Relaxed surfaces of Sr5Ge3 (P4/ncc)

Miller indices refer to the conventional cell with roughly a = 8.2 Å, c = 15.8 Å. A slab's termination, or an adsorbate's site, needn't be the most stable one. Unless it was free, the lattice is the bulk crystal's, which may come from another functional.

A (112) slab (36 Ge and 60 Sr atoms), relaxed in r2SCAN:
96
Lattice="11.5357 0 0 0 19.5725 0 0 0 29.2685" pbc="T T F"
Sr 11.503 4.939 7.991
Sr 5.801 14.725 7.991
Sr 8.113 6.653 8.43
Sr 9.19 16.439 8.43
Sr 10.751 1.022 8.73
Sr 6.56 1.228 8.711
Sr 6.553 10.808 8.73
Sr 10.743 11.014 8.711
Ge 8.794 3.613 8.877
Ge 8.509 13.4 8.877
Sr 3.303 5.738 9.558
Sr 2.465 15.524 9.558
Ge 1.609 2.885 9.835
Ge 4.159 12.671 9.835
Ge 11.487 7.612 9.903
Ge 5.817 17.398 9.903
Ge 4.153 2.782 10.102
Ge 1.615 12.568 10.102
Ge 5.798 7.829 10.213
Sr 2.804 9.585 10.217
Ge 11.505 17.615 10.213
Sr 2.964 19.371 10.217
Ge 8.654 2.026 10.993
Ge 8.649 11.812 10.993
Sr 6.58 4.557 11.142
Sr 10.724 14.343 11.142
Sr 10.706 4.546 11.383
Sr 6.598 14.332 11.383
Sr 8.75 8.651 11.651
Sr 8.554 18.438 11.651
Sr 0.024 0.955 12.23
Sr 5.744 10.742 12.23
Sr 5.741 1.248 12.443
Sr 0.027 11.035 12.443
Sr 2.815 3.378 12.973
Sr 2.953 13.164 12.973
Sr 0.852 7.438 13.255
Sr 4.916 17.224 13.255
Sr 4.961 7.357 13.387
Sr 0.806 17.143 13.387
Ge 2.889 0.172 13.575
Ge 2.879 9.958 13.575
Sr 8.713 2.379 14.278
Sr 8.59 12.165 14.278
Ge 5.781 4.215 14.607
Ge 7.357 9.168 14.634
Ge 9.97 9.168 14.634
Ge 11.523 14.001 14.607
Ge 7.333 18.954 14.634
Ge 9.947 18.954 14.634
Ge 11.523 4.335 14.662
Ge 5.781 14.121 14.662
Sr 8.59 6.171 14.991
Sr 8.713 15.957 14.991
Ge 2.879 8.377 15.694
Ge 2.889 18.164 15.694
Sr 0.806 1.193 15.882
Sr 4.961 10.979 15.882
Sr 4.916 1.111 16.014
Sr 0.852 10.898 16.014
Sr 2.953 5.172 16.296
Sr 2.815 14.958 16.296
Sr 0.027 7.301 16.826
Sr 5.741 17.087 16.826
Sr 5.744 7.594 17.039
Sr 0.024 17.38 17.039
Sr 8.75 9.684 17.617
Sr 8.554 19.471 17.617
Sr 6.598 4.003 17.885
Sr 10.706 13.79 17.885
Sr 10.724 3.992 18.126
Sr 6.58 13.779 18.126
Ge 8.649 6.524 18.276
Ge 8.654 16.31 18.276
Ge 11.505 0.721 19.055
Sr 2.804 8.751 19.051
Ge 5.798 10.507 19.055
Sr 2.964 18.537 19.051
Ge 1.615 5.767 19.166
Ge 4.153 15.554 19.166
Ge 5.817 0.937 19.366
Ge 4.159 5.664 19.433
Ge 11.487 10.724 19.366
Ge 1.609 15.451 19.433
Sr 2.465 2.811 19.71
Sr 3.303 12.598 19.71
Ge 8.509 4.936 20.392
Ge 8.794 14.722 20.392
Sr 6.553 7.527 20.539
Sr 10.751 17.314 20.539
Sr 10.743 7.322 20.558
Sr 6.56 17.108 20.558
Sr 9.19 1.897 20.839
Sr 8.113 11.683 20.839
Sr 5.801 3.61 21.278
Sr 11.503 13.397 21.278

A (001) slab (12 Ge and 20 Sr atoms), relaxed in r2SCAN:
32
Lattice="8.157 0 0 0 8.157 0 0 0 31.2794" pbc="T T F"
Ge 6.118 6.118 8.475
Sr 7.515 0.504 9.454
Sr 4.721 3.574 9.454
Sr 0.504 4.721 9.454
Sr 3.574 7.515 9.454
Ge 5.167 1.161 11.682
Ge 7.068 2.918 11.682
Ge 2.918 5.167 11.682
Sr 6.118 6.118 11.724
Ge 1.161 7.068 11.682
Sr 2.039 2.039 11.854
Sr 7.565 0.57 13.922
Sr 4.671 3.509 13.922
Sr 0.57 4.671 13.922
Sr 3.509 7.565 13.922
Ge 2.039 2.039 15.596
Ge 6.118 6.118 15.683
Sr 4.648 0.592 17.358
Sr 7.587 3.486 17.358
Sr 3.486 4.648 17.358
Sr 0.592 7.587 17.358
Sr 6.118 6.118 19.426
Ge 6.996 1.089 19.598
Sr 2.039 2.039 19.555
Ge 5.239 2.99 19.598
Ge 1.089 5.239 19.598
Ge 2.99 6.996 19.598
Sr 4.583 0.642 21.826
Sr 7.653 3.436 21.826
Sr 3.436 4.583 21.826
Sr 0.642 7.653 21.826
Ge 2.039 2.039 22.804

A (102) slab (24 Ge and 40 Sr atoms), relaxed in r2SCAN:
64
Lattice="8.157 0 0 0 22.7191 0 0 0 25.1977" pbc="T T F"
Sr 3.257 7.059 7.762
Sr 0.822 18.419 7.762
Ge 3.012 10.347 7.921
Ge 1.067 21.706 7.921
Sr 7.97 1.867 8.079
Sr 4.266 13.227 8.079
Sr 6.065 9.81 8.441
Sr 6.17 21.17 8.441
Sr 7.642 6.194 8.622
Sr 4.593 17.553 8.622
Sr 3.369 1.021 8.801
Ge 1.957 4.11 8.751
Sr 0.71 12.38 8.801
Ge 2.121 15.469 8.751
Ge 1.035 9.064 8.917
Ge 3.043 20.424 8.917
Ge 5.179 7.436 10.394
Ge 7.056 18.795 10.394
Sr 4.658 4.145 10.582
Sr 7.577 15.505 10.582
Ge 6.088 1.027 10.967
Sr 3.436 10.193 11.031
Ge 6.148 12.386 10.967
Sr 0.643 21.552 11.031
Sr 2.004 6.647 11.141
Sr 2.075 18.007 11.141
Sr 0.538 3.334 11.519
Sr 3.54 14.693 11.519
Sr 7.573 9.341 11.745
Sr 4.663 20.701 11.745
Ge 7.002 6.111 11.768
Ge 5.234 17.471 11.768
Ge 2.923 4.538 13.43
Ge 1.155 15.897 13.43
Sr 3.494 1.308 13.453
Sr 0.584 12.668 13.453
Sr 4.617 7.316 13.679
Sr 7.619 18.675 13.679
Sr 6.082 4.002 14.056
Sr 6.153 15.361 14.056
Sr 7.514 0.457 14.167
Ge 2.009 9.623 14.231
Sr 4.721 11.816 14.167
Ge 2.069 20.982 14.231
Sr 0.58 6.504 14.616
Sr 3.499 17.863 14.616
Ge 1.101 3.214 14.804
Ge 2.978 14.573 14.804
Ge 5.114 1.585 16.281
Ge 7.122 12.944 16.281
Ge 6.036 6.54 16.446
Sr 7.447 9.629 16.397
Ge 6.2 17.899 16.446
Sr 4.788 20.988 16.397
Sr 3.564 4.455 16.576
Sr 0.515 15.815 16.576
Sr 1.987 0.839 16.756
Sr 2.092 12.198 16.756
Sr 3.891 8.782 17.119
Sr 0.187 20.141 17.119
Ge 7.09 0.302 17.277
Ge 5.145 11.662 17.277
Sr 7.336 3.59 17.436
Sr 4.9 14.949 17.436

A (101) slab (24 Ge and 40 Sr atoms), relaxed in r2SCAN:
64
Lattice="8.157 0 0 0 17.7917 0 0 0 29.8126" pbc="T T F"
Sr 7.231 8.996 7.536
Sr 3.294 4.879 8.13
Sr 7.507 13.72 8.085
Ge 5.549 15.983 8.509
Ge 1.264 7.202 8.584
Sr 7.607 4.705 9.036
Sr 3.683 13.54 8.975
Sr 7.835 0.109 9.482
Ge 6.104 11.135 9.598
Ge 1.873 2.567 9.849
Sr 3.561 8.919 9.84
Sr 3.408 17.412 10.309
Ge 1.131 15.079 10.377
Ge 5.13 6.149 10.469
Sr 7.59 8.357 11.036
Sr 1.999 5.748 11.389
Sr 6.134 15.134 11.417
Sr 0.563 12.07 11.48
Sr 4.624 3.088 11.636
Ge 2.965 14.342 12.024
Ge 6.939 5.408 12.18
Sr 4.702 11.629 12.498
Sr 0.439 2.597 12.667
Ge 2.06 9.369 13.119
Ge 6.1 0.412 13.155
Sr 0.703 16.124 13.541
Sr 4.596 7.15 13.62
Ge 7.088 13.338 14.049
Ge 2.918 4.385 14.203
Sr 4.624 15.55 14.641
Sr 0.532 6.624 14.678
Sr 2.085 12.84 14.806
Sr 6.072 4.045 15.007
Sr 7.625 10.261 15.134
Sr 3.533 1.334 15.171
Ge 5.239 12.5 15.61
Ge 1.069 3.547 15.764
Sr 3.561 9.735 16.192
Sr 7.454 0.761 16.271
Ge 6.097 7.516 16.694
Ge 2.057 16.473 16.657
Sr 7.718 14.287 17.146
Sr 3.455 5.256 17.314
Ge 1.218 11.477 17.633
Ge 5.192 2.542 17.788
Sr 3.533 13.796 18.177
Sr 7.594 4.815 18.332
Sr 2.023 1.751 18.395
Sr 6.158 11.137 18.423
Sr 0.567 8.528 18.777
Ge 3.027 10.736 19.343
Ge 7.026 1.806 19.436
Sr 4.749 17.264 19.504
Sr 4.596 7.965 19.973
Ge 6.284 14.318 19.963
Ge 2.053 5.75 20.215
Sr 0.322 16.776 20.33
Sr 4.475 3.345 20.838
Sr 0.55 12.18 20.777
Ge 6.893 9.683 21.229
Ge 2.608 0.901 21.304
Sr 0.65 3.165 21.727
Sr 4.863 12.006 21.682
Sr 0.926 7.888 22.277

A (112) slab with C added as an adsorbate (1 C, 24 Ge and 40 Sr atoms), relaxed in RPBE with the first 42 atoms held:
65
Lattice="11.7024 0 0 0 19.9896 0 0 0 24.8881" pbc="T T F"
Sr 11.645 5.186 6.709
Sr 11.645 15.18 6.709
Sr 8.146 6.957 7.25
Sr 8.146 16.952 7.25
Sr 10.846 1.127 7.538
Sr 6.663 1.483 7.535
Sr 10.846 11.122 7.537
Sr 6.662 11.477 7.536
Ge 8.889 3.843 7.682
Ge 8.889 13.838 7.682
Sr 3.296 6.031 8.452
Sr 3.296 16.026 8.452
Ge 1.624 3.099 8.609
Ge 1.624 13.094 8.609
Ge 11.683 7.929 8.746
Ge 11.683 17.924 8.746
Ge 4.22 3.011 8.943
Ge 4.22 13.006 8.943
Sr 2.929 9.969 9.036
Sr 2.929 19.964 9.036
Ge 5.851 8.193 9.067
Ge 5.851 18.188 9.067
Ge 8.777 2.224 9.901
Ge 8.777 12.219 9.901
Sr 6.691 4.846 10.153
Sr 10.862 4.846 10.153
Sr 6.691 14.841 10.153
Sr 10.862 14.841 10.153
Sr 8.777 8.95 10.544
Sr 8.777 18.945 10.544
Sr 0 1.291 11.194
Sr 5.851 1.29 11.194
Sr 0 11.285 11.194
Sr 5.851 11.286 11.194
Sr 2.926 3.625 11.844
Sr 2.925 13.62 11.844
Sr 0.84 7.729 12.235
Sr 5.011 7.729 12.235
Sr 0.84 17.724 12.235
Sr 5.011 17.724 12.235
Ge 2.926 0.356 12.488
Ge 2.926 10.351 12.488
Sr 8.783 2.742 13.287
Ge 0.031 4.386 13.333
Sr 8.77 12.609 13.337
Ge 11.598 14.296 13.265
Ge 5.948 14.373 13.317
Ge 10.074 9.555 13.442
Ge 10.174 19.51 13.456
Ge 5.916 4.746 13.587
Ge 7.697 19.756 13.746
Ge 7.492 9.486 13.783
Sr 9.149 6.569 13.962
Sr 8.687 16.676 13.994
C 6.593 18.346 14.368
Ge 3.038 8.764 14.709
Ge 2.662 18.548 14.709
Sr 0.807 1.166 14.821
Sr 0.801 11.132 14.841
Sr 5.008 11.482 14.81
Sr 4.997 0.652 14.951
Sr 2.372 5.637 15.113
Sr 1.178 15.926 15.506
Sr 5.203 16.581 15.553
Sr 5.819 7.453 15.681

A (112) slab with C added as an adsorbate (1 C, 24 Ge and 40 Sr atoms), relaxed in RPBE with the first 42 atoms held:
65
Lattice="11.7024 0 0 0 19.9896 0 0 0 24.8881" pbc="T T F"
Sr 11.645 5.186 6.709
Sr 11.645 15.18 6.709
Sr 8.146 6.957 7.25
Sr 8.146 16.952 7.25
Sr 10.846 1.127 7.538
Sr 6.663 1.483 7.535
Sr 10.846 11.122 7.537
Sr 6.662 11.477 7.536
Ge 8.889 3.843 7.682
Ge 8.889 13.838 7.682
Sr 3.296 6.031 8.452
Sr 3.296 16.026 8.452
Ge 1.624 3.099 8.609
Ge 1.624 13.094 8.609
Ge 11.683 7.929 8.746
Ge 11.683 17.924 8.746
Ge 4.22 3.011 8.943
Ge 4.22 13.006 8.943
Sr 2.929 9.969 9.036
Sr 2.929 19.964 9.036
Ge 5.851 8.193 9.067
Ge 5.851 18.188 9.067
Ge 8.777 2.224 9.901
Ge 8.777 12.219 9.901
Sr 6.691 4.846 10.153
Sr 10.862 4.846 10.153
Sr 6.691 14.841 10.153
Sr 10.862 14.841 10.153
Sr 8.777 8.95 10.544
Sr 8.777 18.945 10.544
Sr 0 1.291 11.194
Sr 5.851 1.29 11.194
Sr 0 11.285 11.194
Sr 5.851 11.286 11.194
Sr 2.926 3.625 11.844
Sr 2.925 13.62 11.844
Sr 0.84 7.729 12.235
Sr 5.011 7.729 12.235
Sr 0.84 17.724 12.235
Sr 5.011 17.724 12.235
Ge 2.926 0.356 12.488
Ge 2.926 10.351 12.488
Sr 8.776 2.658 13.347
Ge 11.683 4.404 13.312
Ge 0.024 14.374 13.302
Ge 10.013 9.651 13.447
Sr 8.741 12.845 13.354
Ge 10.068 19.638 13.43
Ge 5.599 14.33 13.507
Ge 5.883 4.633 13.611
Ge 7.495 19.485 13.731
Ge 7.454 9.514 13.826
Sr 9.134 6.578 13.928
C 7.15 15.339 13.863
Sr 9.376 16.609 14.073
Ge 2.98 8.669 14.687
Ge 3.046 18.65 14.689
Sr 0.8 11.13 14.839
Sr 0.832 1.067 14.864
Sr 5.022 1.352 14.864
Sr 4.899 11.271 14.903
Sr 2.215 5.597 15.173
Sr 2.207 15.577 15.206
Sr 5.971 17.079 15.529
Sr 5.758 7.274 15.676

A (112) slab (24 Ge and 40 Sr atoms), relaxed in RPBE with the first 42 atoms held:
64
Lattice="11.7024 0 0 0 19.9896 0 0 0 24.8881" pbc="T T F"
Sr 11.645 5.186 6.709
Sr 11.645 15.18 6.709
Sr 8.146 6.957 7.25
Sr 8.146 16.952 7.25
Sr 10.846 1.127 7.538
Sr 6.663 1.483 7.535
Sr 10.846 11.122 7.537
Sr 6.662 11.477 7.536
Ge 8.889 3.843 7.682
Ge 8.889 13.838 7.682
Sr 3.296 6.031 8.452
Sr 3.296 16.026 8.452
Ge 1.624 3.099 8.609
Ge 1.624 13.094 8.609
Ge 11.683 7.929 8.746
Ge 11.683 17.924 8.746
Ge 4.22 3.011 8.943
Ge 4.22 13.006 8.943
Sr 2.929 9.969 9.036
Sr 2.929 19.964 9.036
Ge 5.851 8.193 9.067
Ge 5.851 18.188 9.067
Ge 8.777 2.224 9.901
Ge 8.777 12.219 9.901
Sr 6.691 4.846 10.153
Sr 10.862 4.846 10.153
Sr 6.691 14.841 10.153
Sr 10.862 14.841 10.153
Sr 8.777 8.95 10.544
Sr 8.777 18.945 10.544
Sr 0 1.291 11.194
Sr 5.851 1.29 11.194
Sr 0 11.285 11.194
Sr 5.851 11.286 11.194
Sr 2.926 3.625 11.844
Sr 2.925 13.62 11.844
Sr 0.84 7.729 12.235
Sr 5.011 7.729 12.235
Sr 0.84 17.724 12.235
Sr 5.011 17.724 12.235
Ge 2.926 0.356 12.488
Ge 2.926 10.351 12.488
Ge 11.701 4.385 13.322
Ge 0.002 14.377 13.322
Sr 8.779 2.608 13.353
Ge 10.072 9.567 13.448
Sr 8.781 12.603 13.352
Ge 10.074 19.563 13.448
Ge 5.825 4.649 13.641
Ge 5.815 14.642 13.65
Ge 7.475 9.477 13.778
Ge 7.477 19.475 13.774
Sr 9.15 6.548 13.938
Sr 9.161 16.545 13.945
Ge 3.037 8.734 14.705
Ge 3.042 18.728 14.705
Sr 4.994 1.459 14.848
Sr 0.814 1.095 14.855
Sr 0.812 11.098 14.852
Sr 4.995 11.445 14.853
Sr 2.297 5.618 15.135
Sr 2.32 15.608 15.13
Sr 5.792 7.389 15.675
Sr 5.802 17.391 15.682
